Relaxed point defects in SrBPO5 (P3121)

Each is one defect in a periodic cell, named by the atoms that it adds and removes. Nearby atoms may have rearranged, and its site needn't be the most stable one. Unless it was free, the lattice is the bulk crystal's, which may come from another functional.

One interstitial H atom (B9HO45P9Sr9, net moment 1 μB), relaxed in r2SCAN with the lattice free:
73
Lattice="6.9158 -0.0262 6.7748 -3.4539 5.9893 6.748 0.0229 -0.0528 20.3012" pbc="T T T"
Sr -1.407 2.47 4.575
P 2.798 -0.019 5.714
O 1.796 0.79 6.648
B 0.278 0.603 6.665
O -0.123 2.015 7.06
P -1.382 2.407 7.945
O -1.06 3.528 8.891
Sr 2.858 0.04 9.042
O 5.413 1.1 9.025
O 2.441 2.525 9.219
O 0.368 0.063 9.869
O -2.999 5.923 9.87
P 2.056 3.586 10.21
O 3.267 4.028 11.137
O 0.937 3.266 11.158
B -3.013 5.389 11.189
O 3.513 0.965 11.489
O -1.614 5.021 11.627
O 6.719 0.264 12.131
P 2.816 0.029 12.437
B 0.284 0.612 13.447
O 1.811 0.789 13.409
O 0.21 5.179 13.4
Sr 2.075 3.511 13.559
O 4.412 2.602 13.744
O -0.105 2.021 13.852
O 3.309 5.617 14.396
P -1.379 2.402 14.721
O 5.297 1.105 15.636
O -1.099 3.556 15.639
B 2.835 5.844 15.725
Sr 2.835 -0.028 15.806
O 2.505 2.457 15.992
O 1.793 4.809 16.115
O 0.397 0.013 16.661
P 2.09 3.512 16.979
O 0.952 3.181 17.903
O 3.28 3.956 17.938
B -3.017 5.457 17.909
Sr 5.502 2.382 18.07
O -1.571 5.136 18.245
O 3.523 0.841 18.251
O 6.726 0.266 18.916
P 2.805 -0.041 19.234
O 0.232 5.19 20.089
B 0.29 0.575 20.222
O 1.814 0.772 20.176
Sr 2.078 3.481 20.319
H -2.063 4.239 20.27
O 4.409 2.523 20.512
O -0.117 1.982 20.639
O 3.296 5.599 21.14
O -1.161 3.494 22.401
B 2.78 5.88 22.439
O 5.339 1.124 22.462
Sr 2.868 -0.031 22.58
O 2.509 2.472 22.751
O 1.774 4.823 22.86
P 2.109 3.539 23.732
O 0.988 3.214 24.677
O 3.322 4.001 24.653
B -3.032 5.409 24.708
Sr 5.497 2.383 24.853
O 3.505 0.815 25.009
O -1.615 5.043 25.108
O 6.712 0.245 25.695
O 0.191 5.118 26.912
Sr 2.09 3.46 27.099
O 4.341 2.235 27.381
O 3.286 5.619 27.927
P 5.529 2.259 28.312
B 2.793 5.878 29.241
O 1.773 4.832 29.648
